Relaxed structures: amorphous SiO2/HfO2 with an oxide layer of 75% La and 25% Sc

Each slab has the added oxide between SiO2 below and HfO2 above. Learned potentials melted, quenched and relaxed it. DFT then relaxed only its middle, for up to 12 steps.

A slab (Hf24La6O108Sc2Si24), relaxed in r2SCAN:
164
Lattice="10.5 0 0 0 10.5 0 0 0 29" pbc="T T F"
O 5.556 5.339 5.154
O 2.915 6.08 5.181
O 3.831 10.454 5.194
O 4.749 7.971 5.275
O 6.627 9.704 5.297
O 1.243 9.675 5.428
O 7.293 3.114 5.706
Si 4.431 6.442 5.66
O 9.223 9.119 5.696
Si 5.069 9.499 5.733
O 1.045 4.351 5.815
O 0.517 7.113 5.813
Si 2.395 0.167 5.992
O 1.891 1.73 6.046
O 9.864 2.401 6.118
Si 1.555 5.878 6.07
Si 6.113 4.17 6.152
Si 0.204 8.68 6.205
Si 7.862 9.688 6.374
Si 0.844 2.901 6.551
O 4.822 3.277 6.625
Si 8.362 2.306 6.684
O 8.015 0.734 6.863
O 4.457 6.346 7.274
O 5.171 9.845 7.332
O 6.718 4.893 7.491
O 2.683 10.059 7.478
O 7.599 8.615 7.589
O 1.917 5.953 7.652
O 0.293 8.938 7.812
Si 4.509 2.993 8.204
O 8.348 3.036 8.155
O 0.941 3.118 8.165
Si 3.371 5.82 8.336
Si 4.021 10.445 8.314
O 3.85 1.557 8.403
Si 7.117 3.914 8.735
O 3.652 4.265 8.754
O 5.874 2.916 9.064
O 8.969 7.13 9.149
Si 8.124 8.481 9.14
Si 0.201 9.768 9.205
O 0.542 0.886 9.336
Si 0.856 2.425 9.618
O 9.143 9.701 9.582
O 3.582 6.612 9.707
O 3.798 9.822 9.804
O 7.665 4.7 9.981
Sc 9.412 5.53 10.049
O 1.258 9.009 10.137
O 6.919 8.639 10.213
O 10.426 3.544 10.474
O 2.08 2.706 10.745
O 1.689 5.416 11.014
Si 2.632 9.257 10.968
Si 3.056 6.325 11.218
Si 1.213 3.938 11.521
O 6.852 0.477 11.666
O 2.8 7.817 11.746
Si 6.666 9.343 11.675
La 4.369 1.187 11.836
O 9.247 6.092 11.877
O 2.513 10.431 12.016
O 5.095 9.246 12.121
O 4.008 5.463 12.193
O 5.493 3.23 12.351
O 6.606 5.684 12.357
O 8.477 3.699 12.748
Si 8.136 5.304 12.704
Si 5.351 4.746 12.813
O 7.47 8.623 12.897
O 0.921 3.951 13.065
La 7.259 1.721 13.605
O 10.04 1.759 14.02
O 4.83 1.149 14.131
O 8.46 5.584 14.31
Hf 9.82 3.718 14.364
La 5.334 8.65 14.379
O 5.433 4.823 14.456
O 0.038 9.655 14.624
La 8.774 8.181 14.827
O 3.657 7.16 14.885
Si 0.277 0.702 15.029
O 7.334 10.354 15.126
O 1.901 0.794 15.162
O 8.124 3.196 15.507
O 3.268 3.437 15.558
O 0.087 6.702 15.609
O 6.825 7.177 15.671
La 1.876 8.354 15.729
Hf 3.689 1.607 15.775
Sc 3.738 5.329 15.801
Hf 6.945 5.227 15.857
O 0.119 4.113 16.24
O 4.837 10.048 16.327
O 9.964 1.036 16.44
Si 0.544 5.64 16.756
O 2.134 5.908 16.919
Hf 6.844 0.266 16.983
O 5.27 5.285 17.155
O 5.356 1.825 17.364
O 8.217 4.895 17.378
Hf 9.258 2.991 17.64
O 0.42 8.787 17.573
O 8.303 9.382 17.6
O 2.849 1.073 17.654
O 2.991 8.464 17.817
O 7.798 1.716 18.108
O 10.45 5.855 18.246
Hf 4.067 9.986 18.183
Hf 10.171 10.463 18.218
O 0.374 2.043 18.513
O 6.068 9.856 18.719
Hf 8.55 5.543 19.227
Hf 5.213 5.575 19.189
O 6.828 6.851 19.174
Hf 5.783 2.378 19.277
La 1.436 7.631 19.349
O 6.705 4.096 19.395
Hf 7.651 8.785 19.449
Hf 2.061 1.583 19.475
O 1.368 10.324 19.515
O 9.28 3.744 19.621
O 4.183 3.6 19.669
O 4.044 0.66 19.839
O 3.925 6.939 19.801
O 9.233 7.397 19.831
O 8.996 10.356 19.833
O 0.263 1.925 21.413
O 5.513 1.925 21.411
O 0.264 5.425 21.415
O 5.514 5.427 21.412
O 0.267 8.92 21.417
O 5.515 8.923 21.413
O 2.986 1.933 21.606
O 8.236 1.924 21.605
O 2.985 5.436 21.608
O 8.237 5.428 21.609
O 2.986 8.931 21.608
O 8.238 8.925 21.608
Hf 4.101 0.181 21.894
Hf 9.352 0.176 21.895
Hf 4.101 3.684 21.894
Hf 9.351 3.676 21.895
Hf 4.104 7.182 21.897
Hf 9.355 7.177 21.9
Hf 1.516 1.931 22.997
Hf 6.764 1.924 22.995
Hf 1.516 5.432 23
Hf 6.766 5.426 22.997
Hf 1.519 8.929 23.001
Hf 6.767 8.925 22.997
O 0.22 0.181 23.37
O 2.662 0.183 23.419
O 5.469 0.179 23.369
O 7.911 0.175 23.419
O 0.22 3.682 23.37
O 2.662 3.683 23.421
O 5.47 3.68 23.369
O 7.911 3.674 23.418
O 0.225 7.176 23.376
O 2.668 7.184 23.427
O 5.474 7.177 23.371
O 7.916 7.177 23.425

A slab (Hf24La6O108Sc2Si24), relaxed in r2SCAN:
164
Lattice="10.5 0 0 0 10.5 0 0 0 29" pbc="T T F"
O 7.792 6.409 5.139
O 5.131 6.697 5.247
O 9.318 0.576 5.252
O 4.4 3.028 5.329
O 6.5 4.325 5.292
O 0.735 9.336 5.276
O 9.634 3.344 5.422
O 1.735 3.892 5.514
O 2.828 7.731 5.536
O 7.236 1.981 5.577
O 10.344 5.91 5.63
Si 6.416 5.857 5.713
Si 8.843 1.992 5.912
Si 5.953 2.95 5.893
O 9.013 8.357 5.892
Si 0.259 4.372 6.033
Si 9.833 9.723 5.988
Si 9.035 6.769 6.094
Si 2.049 9.017 6.133
Si 3.193 3.701 6.242
O 2.794 10.474 6.241
Si 3.943 6.858 6.349
O 3.531 5.275 6.723
O 6.294 5.914 7.343
O 3.059 2.506 7.364
O 9.304 1.963 7.481
O 5.747 2.725 7.482
Si 2.815 0.906 7.594
O 4.352 7.884 7.585
O 1.593 8.544 7.616
O 9.842 10.011 7.589
O 0.318 4.396 7.66
O 8.743 6.346 7.667
Si 10.226 0.905 8.315
O 1.346 0.961 8.285
Si 7.461 5.685 8.445
O 3.918 0.04 8.479
O 7.516 4.09 8.762
Si 4.215 8.952 8.829
O 1.802 6.183 8.873
Si 6.393 2.9 8.986
Si 1.652 7.803 9.045
Si 0.778 4.933 9.088
O 5.608 8.878 9.608
O 7.1 1.587 9.668
O 7.228 6.739 9.685
O 9.671 0.84 9.807
O 1.423 3.631 9.795
O 0.254 8.068 9.815
O 2.987 8.403 9.758
O 5.268 3.456 10.048
O 10.055 5.488 10.022
Si 6.828 8.204 10.437
Si 8.212 0.683 10.502
O 7.799 9.584 10.591
Si 10.297 6.89 10.869
O 3.274 2.011 10.998
Si 1.94 2.988 11.169
Si 4.355 3.221 11.406
O 1.161 6.643 11.705
O 9.028 7.258 11.743
O 2.949 4.151 11.849
O 6.309 7.613 11.838
O 8.566 1.374 11.948
O 0.713 2.391 12.004
La 7.175 5.509 12.608
O 5.248 3.514 12.693
Si 9.867 1.905 12.869
Si 1.577 6.96 13.25
O 3.179 6.777 13.437
O 3.447 10.093 13.44
La 4.83 8.453 13.573
O 10.345 0.605 13.712
O 9.37 3.206 13.698
O 0.996 8.412 13.665
La 9.146 8.775 13.68
O 7.019 9.615 13.748
O 1.055 5.678 14.097
O 8.613 6.252 14.248
La 3.457 4.611 14.324
O 5.736 5.978 14.282
Sc 1.842 10.478 14.334
Sc 9.994 4.727 14.923
O 2.746 1.847 15.043
La 6.739 0.34 15.511
La 7.119 6.806 16.001
O 5.389 8.776 16.01
O 1.171 4.086 16.069
O 8.424 9.05 16.136
O 1.725 9.586 16.123
Si 3.65 1.908 16.349
O 4.476 3.357 16.343
O 8.697 4.785 16.508
O 4.587 0.639 16.717
O 7.206 0.287 17.739
O 2.828 2.132 17.797
O 6.146 5.562 17.763
O 3.268 7.693 17.828
Hf 1.393 8.851 17.809
O 10.032 2.485 17.937
Hf 1.337 3.635 17.885
O 10.094 7.691 17.889
Hf 4.748 9.191 17.879
O 6.749 2.938 18.148
Hf 8.563 3.933 18.246
O 6.658 8.181 18.195
Hf 8.521 9.252 18.207
Hf 4.976 4.048 18.32
O 2.958 4.831 18.457
O 10.461 10.185 18.466
O 0.082 4.859 18.847
O 2.746 9.996 18.805
O 5.102 0.13 19.416
Hf 6.755 1.305 19.45
O 8.223 5.462 19.503
Hf 3.284 6.565 19.531
Hf 6.554 6.655 19.537
Hf 3.299 1.189 19.593
Hf 10.05 1.298 19.583
Hf 10.016 6.608 19.562
O 8.381 0.111 19.857
O 4.835 2.625 19.911
O 4.963 5.366 19.921
O 1.421 7.503 19.92
O 1.429 2.251 19.968
O 8.476 2.641 20.043
O 4.815 7.908 19.964
O 8.434 7.913 20.006
O 3.154 1.413 21.673
O 6.655 1.414 21.675
O 10.157 1.412 21.673
O 3.157 6.664 21.665
O 6.659 6.664 21.667
O 10.157 6.663 21.665
O 3.154 3.939 21.86
O 6.656 3.94 21.863
O 10.157 3.939 21.863
O 3.162 9.192 21.862
O 6.66 9.193 21.859
O 10.156 9.191 21.863
Hf 1.409 8.076 22.146
Hf 4.91 8.076 22.146
Hf 8.407 8.075 22.149
Hf 1.405 2.822 22.155
Hf 4.904 2.824 22.152
Hf 8.405 2.824 22.154
Hf 3.156 5.412 23.248
Hf 3.159 0.159 23.256
Hf 6.659 0.16 23.256
Hf 10.157 0.159 23.257
Hf 6.657 5.412 23.25
Hf 10.158 5.411 23.25
O 1.405 1.452 23.631
O 4.902 1.456 23.629
O 8.409 1.454 23.629
O 1.405 6.704 23.618
O 4.907 6.707 23.62
O 8.41 6.705 23.622
O 1.407 4.262 23.68
O 4.905 4.266 23.674
O 8.406 4.264 23.678
O 1.41 9.51 23.676
O 4.912 9.513 23.678
O 8.405 9.511 23.681

A slab (Hf24La6O108Sc2Si24), relaxed in r2SCAN:
164
Lattice="10.5 0 0 0 10.5 0 0 0 29" pbc="T T F"
O 3.676 7.601 5.053
O 3.082 10.198 5.186
O 2.122 2.226 5.349
O 2.661 4.949 5.343
O 5.307 5.463 5.268
O 0.123 4.007 5.544
Si 3.829 6.07 5.65
O 5.762 9.239 5.559
Si 4.127 9.036 5.731
O 0.396 0.261 5.777
O 7.866 4.524 5.801
O 7.292 7.121 5.793
Si 1.979 0.696 5.925
O 8.884 2.026 5.902
Si 1.704 3.715 5.906
O 8.358 9.813 5.856
Si 6.698 5.622 6.149
Si 9.169 3.607 6.226
Si 7.172 8.71 6.225
Si 9.377 0.523 6.355
O 3.804 6.419 7.232
O 4.008 9.13 7.348
O 2.336 0.606 7.52
O 1.901 3.538 7.508
O 6.119 5.39 7.7
O 9.402 3.874 7.812
O 7.287 8.563 7.859
O 9.405 0.626 7.981
O 8.967 6.445 8.095
Si 3.455 10.267 8.344
Si 4.685 5.792 8.424
Si 9.754 5.168 8.716
O 0.86 5.498 8.769
Si 8.414 7.812 8.77
O 4.608 0.813 8.866
Si 2.009 4.328 8.92
O 9.642 8.858 9.037
O 3.651 4.707 9.096
Si 9.655 10.438 9.405
O 5.12 6.867 9.516
O 2.747 9.486 9.569
O 0.558 0.357 10.107
O 9.118 4.864 10.15
O 1.768 3.51 10.258
O 7.937 7.525 10.32
O 8.536 0.34 10.545
Si 4.62 0.942 10.52
Si 1.942 10.318 10.706
O 5.325 2.262 11.046
O 3.011 1.02 11.057
O 0.048 7.247 11.147
La 7.242 4.388 11.246
O 5.057 10.004 11.251
O 2.688 6.895 11.406
Sc 4.644 7.025 11.354
Si 8.995 7.515 11.586
La 3.376 3.591 11.794
O 5.127 5.248 11.832
Si 1.4 7.666 11.914
O 1.684 9.301 11.949
Si 8.565 10.481 12.151
O 9.14 8.985 12.287
O 8.429 6.473 12.65
Si 5.588 9.835 12.78
O 7.072 10.417 12.793
O 9.309 1.06 13.079
O 5.622 8.165 13.07
O 8.006 3.791 13.175
O 1.14 7.224 13.5
O 2.663 4.944 13.634
O 2.493 2.256 13.926
O 4.777 10.484 13.994
Si 2.283 6.368 14.32
O 3.618 7.273 14.286
Hf 8.61 2.425 14.354
O 10.285 3.665 14.61
Si 5.191 7.498 14.573
La 9.411 5.873 14.654
O 5.866 6.047 14.882
Hf 1.664 3.678 14.995
O 6.852 1.814 15.05
La 2.605 0.385 15.211
O 1.438 5.768 15.575
Hf 6.237 0.148 15.818
O 5.546 8.521 15.753
O 8.162 9.68 15.813
O 0.462 9.873 15.799
O 7.817 4.512 15.861
Si 6.456 5.311 16.234
O 9.38 1.544 16.274
Si 9.529 10.442 16.349
O 9.715 7.397 16.497
O 1.828 2.596 16.632
O 2.716 8.053 16.556
O 4.375 0.221 16.722
O 5.503 4.261 17.051
O 6.815 6.479 17.293
Hf 0.905 8.265 17.292
Sc 8.032 8.148 17.4
O 6.905 0.772 17.578
Hf 4.111 8.929 17.776
La 7.808 2.973 17.903
O 9.634 9.768 17.9
O 9.914 4.312 18.133
O 2.232 9.82 18.139
O 2.663 4.765 18.175
Hf 1.153 3.312 18.416
O 6.148 8.942 18.387
Hf 4.392 3.579 18.641
O 0.946 7.021 18.948
O 8.577 7.265 19.13
O 3.962 7.372 19.142
O 0.54 1.594 19.233
O 2.931 2.343 19.169
O 5.717 2.324 19.241
Hf 6.364 0.364 19.483
Hf 9.648 5.683 19.634
Hf 2.406 0.493 19.727
O 8.199 1.607 19.66
Hf 2.579 6.045 19.695
La 6.301 6.79 19.726
Hf 9.593 0.235 19.776
O 4.33 10.174 19.892
O 7.935 4.774 20.107
O 0.974 4.616 20.217
O 4.408 4.828 20.165
O 7.876 9.669 20.273
O 0.863 9.782 20.328
O 2.652 0.562 21.857
O 6.152 0.565 21.851
O 9.643 0.564 21.853
O 2.654 5.814 21.861
O 6.156 5.816 21.863
O 9.645 5.815 21.865
O 2.656 3.285 22.05
O 6.153 3.288 22.055
O 9.651 3.288 22.053
O 2.655 8.535 22.052
O 6.157 8.534 22.056
O 9.654 8.534 22.053
Hf 0.904 4.402 22.342
Hf 4.405 4.401 22.343
Hf 7.902 4.405 22.346
Hf 0.903 9.65 22.338
Hf 4.407 9.649 22.337
Hf 7.904 9.651 22.337
Hf 2.654 1.812 23.44
Hf 6.152 1.81 23.44
Hf 9.65 1.814 23.439
Hf 2.655 7.064 23.445
Hf 6.156 7.064 23.449
Hf 9.653 7.065 23.449
O 0.896 0.517 23.809
O 4.406 0.515 23.81
O 7.899 0.518 23.811
O 0.905 5.768 23.816
O 4.404 5.767 23.819
O 7.901 5.768 23.827
O 0.905 2.958 23.862
O 4.401 2.957 23.869
O 7.902 2.96 23.869
O 0.905 8.21 23.867
O 4.405 8.209 23.867
O 7.907 8.213 23.871

A slab (Hf24La6O108Sc2Si24), relaxed in r2SCAN:
164
Lattice="10.5 0 0 0 10.5 0 0 0 29" pbc="T T F"
O 2.317 4.683 5.029
O 4.77 3.497 5.223
O 10.159 4.002 5.192
O 4.715 6.122 5.3
O 7.372 3.883 5.582
Si 3.841 4.795 5.622
O 1.594 2.268 5.803
Si 1.159 3.825 5.818
O 6.919 7.622 5.834
O 6.469 1.469 6.055
Si 6.066 3.047 6.106
Si 8.874 3.632 6.143
O 2.811 0.039 6.176
O 8.157 9.908 6.176
Si 5.41 7.195 6.31
O 8.982 2.022 6.437
O 4.389 8.449 6.378
O 9.612 7.793 6.59
Si 7.846 0.887 6.732
Si 8.081 8.376 6.718
Si 2.26 1.358 6.952
Si 3.17 9.232 7.069
O 3.602 4.779 7.221
O 1.856 8.238 7.236
O 1.033 4.197 7.405
O 8.996 4.578 7.466
O 5.712 3.369 7.678
Si 0.318 7.854 7.711
O 3.384 2.216 7.764
O 5.585 6.609 7.825
O 1.217 0.791 8.055
Si 4.162 3.597 8.163
O 7.768 0.681 8.318
Si 10.361 4.846 8.319
O 7.567 8.204 8.277
O 3.718 9.927 8.445
O 0.245 6.421 8.485
O 10.392 9.069 8.687
Si 6.35 7.369 9.027
Si 0.558 10.417 9.278
O 8.974 2.689 9.624
O 4.215 4.287 9.632
O 5.293 0.981 9.654
Si 8.431 1.189 9.688
O 5.542 8.596 9.711
Si 4.658 9.965 9.775
O 0.045 4.504 9.883
O 6.431 6.074 10.039
O 9.708 0.347 10.052
O 6.391 3.377 10.551
Si 5.538 4.772 10.554
O 1.549 10.347 10.553
Si 6.006 1.838 10.837
Si 10.016 3.264 10.779
O 7.446 1.063 10.996
O 0.788 2.294 11.038
O 4.133 9.927 11.303
Si 1.21 0.909 11.806
O 4.91 5.083 11.978
La 2.62 6.016 11.97
O 9.177 3.462 12.136
O 5.179 1.719 12.207
O 2.629 1.173 12.54
Si 4.094 0.487 12.572
O 1.024 4.878 12.605
O 0.104 0.412 12.853
O 8.837 6.441 12.954
Sc 9.869 4.781 13.545
O 2.049 7.737 13.524
La 8.472 1.53 13.632
O 4.547 10.401 13.946
O 6.357 7.06 14.138
O 3.393 5.628 14.194
Si 8.026 6.806 14.284
La 5.498 4.436 14.38
La 0.383 9.229 14.717
Si 2.65 6.919 14.817
O 7.258 2.886 14.969
O 10.034 3.277 15.034
O 8.64 8.07 15.034
O 8.181 5.408 15.139
O 8.862 0.174 15.269
O 3.906 7.872 15.388
Si 5.522 7.547 15.494
O 1.78 0.174 15.792
O 4.482 3.159 15.829
O 1.395 6.688 15.801
O 6.129 8.92 16.069
La 4.075 10.414 16.186
Hf 8.538 3.716 16.365
O 5.628 6.205 16.391
Hf 8.118 9.39 16.644
La 1.095 2.227 16.823
O 10.109 9.018 16.985
O 5.954 1.038 17.347
Hf 5.123 2.848 17.642
O 3.259 1.713 17.712
Sc 0.78 6.083 17.692
O 9.254 2.415 17.76
O 6.988 4.021 17.81
O 9.511 4.997 17.786
O 7.633 7.654 17.938
O 1.802 4.406 17.989
O 2.326 7.949 18.073
O 8.13 0.062 18.282
Hf 6.351 6.023 18.3
Hf 0.743 9.116 18.609
O 0.866 0.709 18.665
O 4.667 4.589 18.674
O 10.364 7.278 19.071
O 4.494 9.86 19.083
Hf 6.284 0.482 19.284
O 5.18 7.096 19.354
Hf 8.692 3.963 19.47
Hf 3.078 0.909 19.605
Hf 9.462 1.066 19.615
O 4.886 1.943 19.63
Hf 2.962 4.387 19.613
Hf 8.568 7.938 19.724
Hf 3.519 7.985 19.68
O 7.558 2.225 19.98
O 7.695 5.908 19.982
O 9.844 9.559 20.016
O 10.124 2.871 20.136
O 2.364 6.183 20.145
O 2.249 2.612 20.22
O 2.184 9.559 20.189
O 7.135 9.403 20.26
O 3.394 0.793 21.803
O 8.645 0.786 21.811
O 3.392 4.294 21.807
O 8.643 4.292 21.811
O 3.388 7.802 21.805
O 8.639 7.791 21.809
O 0.868 0.794 21.998
O 6.119 0.792 22.004
O 0.867 4.295 21.999
O 6.119 4.293 22.005
O 0.863 7.795 21.999
O 6.114 7.793 22.002
Hf 1.984 2.544 22.288
Hf 7.234 2.542 22.297
Hf 1.981 6.046 22.29
Hf 7.231 6.045 22.295
Hf 1.983 9.544 22.287
Hf 7.233 9.543 22.295
Hf 4.647 0.791 23.389
Hf 9.902 0.79 23.391
Hf 4.647 4.292 23.392
Hf 9.899 4.292 23.392
Hf 4.644 7.794 23.39
Hf 9.897 7.793 23.391
O 0.548 2.542 23.812
O 3.355 2.545 23.76
O 5.796 2.542 23.817
O 8.608 2.545 23.766
O 0.546 6.043 23.814
O 3.352 6.048 23.761
O 5.792 6.043 23.817
O 8.605 6.045 23.765
O 0.548 9.543 23.814
O 3.354 9.549 23.761
O 5.795 9.541 23.817
O 8.605 9.542 23.767

A slab (Hf24La6O108Sc2Si24), relaxed in r2SCAN:
164
Lattice="10.5 0 0 0 10.5 0 0 0 29" pbc="T T F"
O 1.498 8.148 5.112
O 4.139 8.991 5.242
O 9.318 9.075 5.214
O 3.448 6.298 5.532
O 6.758 9.815 5.481
Si 2.994 7.885 5.715
Si 0.307 8.926 5.903
O 0.81 10.486 6.006
Si 8.231 9.89 6.14
Si 5.265 9.789 6.168
O 5.073 0.924 6.342
O 8.931 0.849 6.532
O 4.364 3.748 6.573
O 0.397 2.699 6.784
Si 3.603 5.219 6.793
Si 0.012 1.104 6.895
Si 4.455 2.186 7.179
O 2.082 4.79 7.223
O 2.825 8.132 7.323
O 10.45 8.149 7.321
O 2.952 1.601 7.378
O 5.263 8.869 7.545
O 8.076 9.159 7.573
Si 1.056 3.74 7.893
O 4.382 6.175 7.9
O 8.307 6.559 7.992
Si 4.171 7.804 8.181
Si 9.045 8.014 8.151
O 0.596 0.721 8.393
O 5.297 2.321 8.578
Si 2.056 1.378 8.711
O 6.665 4.502 8.693
O 10.365 4.466 8.699
O 1.833 2.935 9.083
Si 7.51 5.848 9.276
Si 6.014 3.353 9.654
O 4.04 8.271 9.706
O 9.36 8.326 9.7
O 2.815 0.51 9.825
La 5.843 10.354 9.973
O 6.63 6.899 10.081
Si 9.9 4.25 10.232
O 9.513 2.674 10.32
O 8.61 5.221 10.348
O 8.5 0.177 10.37
O 6.989 2.237 10.392
O 4.929 3.81 10.729
O 3.65 5.976 10.874
Si 8.441 1.708 10.998
Si 9.283 9.324 10.977
Si 3.495 7.535 11.112
O 0.609 4.469 11.269
O 1.939 7.888 11.303
Si 2.896 0.931 11.435
O 0.255 9.837 11.443
O 4.479 1.007 11.622
O 1.793 2.053 11.655
Si 4.239 4.808 11.851
O 6.353 9.774 11.851
Si 1.459 3.52 12.304
O 4.381 8.156 12.281
O 8.656 8.664 12.276
Si 1.381 9.034 12.288
O 2.569 10.162 12.414
O 2.937 4.132 12.543
O 8.621 1.594 12.575
La 6.781 7.135 12.576
O 5.295 5.381 12.873
O 8.29 4.643 13.292
Hf 4.869 9.979 13.258
O 0.602 3.33 13.644
O 1.108 8.498 13.75
O 6.189 1.032 13.97
Sc 9.109 2.976 14.048
La 8.082 10.22 14.197
O 6.085 8.856 14.309
O 10.206 6.151 14.398
O 3.821 0.899 14.5
Si 8.765 5.521 14.59
O 5.251 3.348 14.92
Si 5.179 1.786 14.979
O 7.598 6.58 14.971
O 3.212 5.826 15.068
Si 0.72 8.586 15.343
O 9.679 9.072 15.409
La 1.357 4.929 15.535
O 8.66 1.742 15.609
O 8.96 4.297 15.718
La 5.217 5.454 15.696
O 1.793 9.595 16.05
O 0.935 7.292 16.34
Sc 2.976 0.743 16.376
O 1.692 2.283 16.414
O 5.152 1.362 16.553
La 8.549 7.82 17.184
Hf 8.688 2.807 17.323
O 6.924 3.994 17.733
O 6.52 6.616 17.676
O 3.951 4.27 17.758
O 3.599 6.931 17.827
O 10.48 4.081 17.859
O 6.777 9.267 17.877
O 3.579 9.537 17.914
Hf 1.898 8.171 17.978
O 0.003 8.984 18.108
O 3.339 1.76 18.235
Hf 5.31 2.649 18.245
O 10.063 1.53 18.335
O 7.334 1.615 18.324
Hf 1.39 2.577 18.369
Hf 5.212 7.993 18.407
O 1.505 6.45 19.096
O 8.814 6.426 19.056
Hf 3.502 5.391 19.331
Hf 6.901 0.029 19.449
Hf 6.98 5.302 19.351
Hf 10.37 5.261 19.511
Hf 0.005 10.375 19.484
Hf 3.451 0.224 19.582
O 5.241 1.245 19.722
O 1.603 1.151 19.805
O 5.22 6.522 19.808
O 1.794 4.008 19.871
O 5.29 3.98 19.913
O 1.828 9.171 19.898
O 8.669 4.041 19.957
O 5.207 9.259 19.994
O 8.671 9.64 19.966
O 3.48 5.178 21.605
O 6.961 5.181 21.606
O 10.48 5.183 21.601
O 3.463 10.426 21.601
O 6.983 10.428 21.606
O 10.478 10.433 21.607
O 3.472 2.649 21.788
O 6.968 2.655 21.794
O 10.474 2.659 21.804
O 3.477 7.902 21.796
O 6.98 7.905 21.804
O 10.478 7.905 21.794
Hf 1.726 3.773 22.085
Hf 5.218 3.775 22.089
Hf 8.721 3.77 22.087
Hf 1.727 9.023 22.087
Hf 5.226 9.017 22.085
Hf 8.73 9.024 22.093
Hf 3.47 1.186 23.182
Hf 6.971 1.189 23.185
Hf 10.474 1.187 23.19
Hf 3.475 6.435 23.189
Hf 6.975 6.434 23.19
Hf 10.478 6.439 23.184
O 5.221 10.395 23.549
O 1.728 2.337 23.613
O 5.218 2.335 23.613
O 8.717 2.336 23.612
O 1.728 5.145 23.556
O 5.221 5.143 23.567
O 8.723 5.145 23.553
O 1.726 7.587 23.614
O 5.225 7.585 23.616
O 8.73 7.585 23.616
O 1.722 10.395 23.562
O 8.728 10.396 23.564

A slab (Hf24La6O108Sc2Si24), relaxed in r2SCAN:
164
Lattice="10.5 0 0 0 10.5 0 0 0 29" pbc="T T F"
O 9.98 6.447 5.038
O 8.835 9.25 5.059
O 1.002 4.284 5.384
O 8.344 1.584 5.466
Si 9.176 7.733 5.677
O 4.013 0.08 5.84
O 3.7 4.014 5.802
O 8.813 4.104 5.78
O 5.351 8.254 5.833
O 2.123 1.965 5.905
Si 10.143 5.045 5.879
O 7.734 7.048 5.869
Si 8.335 0.041 5.988
O 6.27 3.27 6.05
Si 2.203 3.553 6.21
Si 7.845 2.907 6.301
O 1.362 9.98 6.264
O 6.756 10.362 6.327
O 5.545 5.747 6.42
Si 2.582 0.539 6.492
Si 6.294 7.138 6.55
Si 5.262 9.753 6.456
Si 5.084 4.227 6.618
O 10.095 8.07 6.973
O 9.394 0.018 7.243
Si 0.196 9.522 7.329
O 10.331 5.324 7.481
O 1.98 3.914 7.798
O 7.871 2.614 7.916
O 4.989 9.603 8.043
O 2.798 0.661 8.092
O 6.611 7.559 8.097
O 4.756 4.007 8.188
Si 0.583 4.335 8.528
O 10.26 2.956 8.7
O 0.914 9.46 8.778
Si 6.165 8.757 9.046
Si 3.806 0.046 9.186
Si 8.814 2.482 9.221
O 7.292 9.839 9.235
Si 4.449 4.769 9.614
O 4.811 1.209 9.671
O 3.18 5.796 9.69
O 9.023 1.049 9.932
O 0.758 5.024 9.952
O 5.703 5.642 10.147
O 3.312 9.552 10.249
O 8.227 3.512 10.317
O 9.487 8.906 10.309
Si 0.617 9.006 10.323
O 5.519 8.234 10.383
Si 8.406 10.107 10.408
O 4.174 3.58 10.676
Si 1.866 5.987 10.662
O 1.328 7.542 10.662
Si 4.773 2.104 11.041
Si 5.717 6.858 11.259
O 1.027 10.042 11.471
O 6.293 2.243 11.567
Si 7.581 3.198 11.769
O 7.731 10.153 11.829
O 7.199 7.041 11.88
O 3.781 1.51 12.12
O 2.06 5.517 12.186
O 4.598 6.775 12.394
La 1.28 1.715 12.52
O 7.077 4.546 12.493
O 8.735 2.453 12.632
O 9.452 5.867 12.603
La 3.007 8.92 12.688
Si 7.897 5.945 12.886
Sc 0.645 6.153 13.546
Sc 7.014 9.883 13.591
O 2.293 0.258 13.774
O 5.088 10.19 13.784
La 4.283 4.829 14.008
O 2.717 3.037 14.106
O 1.456 7.803 14.216
Si 8.917 2.205 14.258
Hf 3.96 1.3 14.383
O 7.441 6.257 14.383
O 0.008 2.103 14.459
O 8.177 0.777 14.596
O 5.392 2.798 14.611
O 7.896 8.78 15.044
O 8.27 3.403 15.081
O 0.365 5.531 15.367
O 3.056 5.512 15.915
O 5.241 7.645 16.02
La 1.217 3.496 16.124
Hf 7.134 7.197 16.102
O 3.278 0.868 16.19
Hf 6.619 3.263 16.191
O 5.801 5.112 16.173
La 0.887 7.454 16.532
Hf 8.411 10.207 16.487
Hf 4.314 6.331 17.139
O 7.853 1.471 17.169
O 5.484 2.006 17.281
O 10.122 9.656 17.261
O 8.956 6.873 17.35
O 7.128 9.012 17.448
O 10.217 2.949 17.74
O 2.96 7.749 17.765
O 2.891 3.084 17.915
Hf 3.781 1.307 17.978
O 7.004 3.777 18.176
O 6.644 6.618 18.459
Si 8.278 6.73 18.808
O 2.367 0.101 18.905
Hf 6.86 1.724 18.935
O 1.147 5.187 18.879
O 4.378 5.351 19.017
O 5.292 0.177 19.077
Hf 10.038 3.873 19.39
Hf 6.569 9.116 19.39
O 7.968 0.098 19.501
Hf 2.703 4.208 19.497
Hf 3.036 8.845 19.459
La 10.391 10.402 19.49
Hf 6.251 4.744 19.627
O 8.528 5.369 19.629
O 5.134 2.916 19.937
O 8.36 7.971 19.872
O 8.408 2.673 20.032
O 4.875 8.097 20.016
O 1.273 8.274 19.995
O 1.25 2.806 20.064
O 3.1 4.048 21.623
O 10.101 4.049 21.619
O 6.604 4.052 21.625
O 3.115 9.302 21.63
O 6.61 9.303 21.635
O 10.106 9.298 21.632
O 3.106 1.526 21.82
O 6.606 1.529 21.826
O 10.106 1.524 21.814
O 3.106 6.778 21.818
O 6.606 6.779 21.825
O 10.106 6.778 21.818
Hf 1.355 2.643 22.104
Hf 4.855 2.644 22.111
Hf 8.357 2.644 22.108
Hf 1.357 7.894 22.113
Hf 4.857 7.895 22.117
Hf 8.357 7.897 22.118
Hf 3.107 0.06 23.212
Hf 6.608 0.061 23.216
Hf 10.108 0.062 23.21
Hf 3.102 5.308 23.204
Hf 6.604 5.309 23.209
Hf 10.104 5.307 23.203
O 1.354 1.211 23.636
O 4.854 1.211 23.64
O 8.361 1.212 23.637
O 1.353 4.018 23.573
O 4.853 4.018 23.578
O 8.355 4.02 23.577
O 1.355 6.458 23.634
O 4.852 6.458 23.64
O 8.357 6.459 23.638
O 1.359 9.269 23.582
O 4.858 9.271 23.587
O 8.358 9.27 23.59
